Ti2Mn2Ru (R-3m)

Ti2Mn2Ru was modelled from Ti4Ru (R-3m; itself a constructed crystal) by replacing 50% of the Ti by Nb in an ordered pattern, then replacing Nb by Mn.

Method
We optimised the atoms and lattice with plane-wave r2SCAN in our DFT code, keeping the symmetry. We then ran LDA (Quantum ESPRESSO) on the result. For comparison we relaxed it with PBEsol (our DFT code) and the machine-learned potential MACE-MPA-0.

Computing times, on virtual CPUs of a shared AMD EPYC server
Method | k-points | One run
r2SCAN (our DFT code) | 10×10×10 | 93 s on 1 CPU
PBEsol (our DFT code) | 10×10×10 | 55 s on 1 CPU
LDA (Quantum ESPRESSO) | 10×10×10 | not given
r2SCAN+SOC (VASP) | 10×10×10 | not given
SCAN+rVV10 (VASP) | 10×10×10 | not given
r2SCAN+rVV10 (our DFT code) | 10×10×10 | 58 s on 1 CPU
MACE-MPA-0 | n/a | under 1 s on 1 CPU
One run is the wall time to compute the 5-atom cell from scratch, at fixed geometry with those k-points, plus any analysis of its bands, orbitals and charges, which differs between methods.

r2SCAN tends to overstate a metal's moments. The formation energy's elemental references include antiferromagnetic fcc Mn. The density of states is a broadened average over interpolated bands, and can be 20% or more from the value at the Fermi level itself. The spins were started parallel, and another order may lie lower.

Structure
The crystal is trigonal (R-3m). Its primitive cell in extended XYZ format, in Å:
5
Lattice="2.2152 1.279 4.3654 -2.2152 1.279 4.3654 0 -2.5579 4.3654" pbc="T T T"
Ti 0 0 2.505
Ti 0 0 10.591
Mn 0 0 5.194
Mn 0 0 7.902
Ru 0 0 0

Properties
Formation energy (eV/atom): PBEsol gives −0.159, MACE-MPA-0 gives −0.173
Spin moment per atom (μB): PBEsol gives 0.16, LDA gives 0.79
Volume per atom (Å³): PBEsol gives 12.87, MACE-MPA-0 gives 13.33
Bulk modulus (GPa): PBEsol gives 206, MACE-MPA-0 gives 169
Density of states at E_F (states/eV per atom): PBEsol gives 1.30, LDA gives 1.31
Shear modulus (GPa): PBEsol gives 55, MACE-MPA-0 gives 42
Debye temperature from elasticity (K): PBEsol gives 377, MACE-MPA-0 gives 333
Highest phonon at Γ (cm⁻¹): PBEsol gives 303, MACE-MPA-0 gives 306

The hybrid HSE06 in our DFT code has no result, as its electronic state failed the program's own checks.

Stability
At 0 K, r2SCAN finds no imaginary vibration at the zone centre.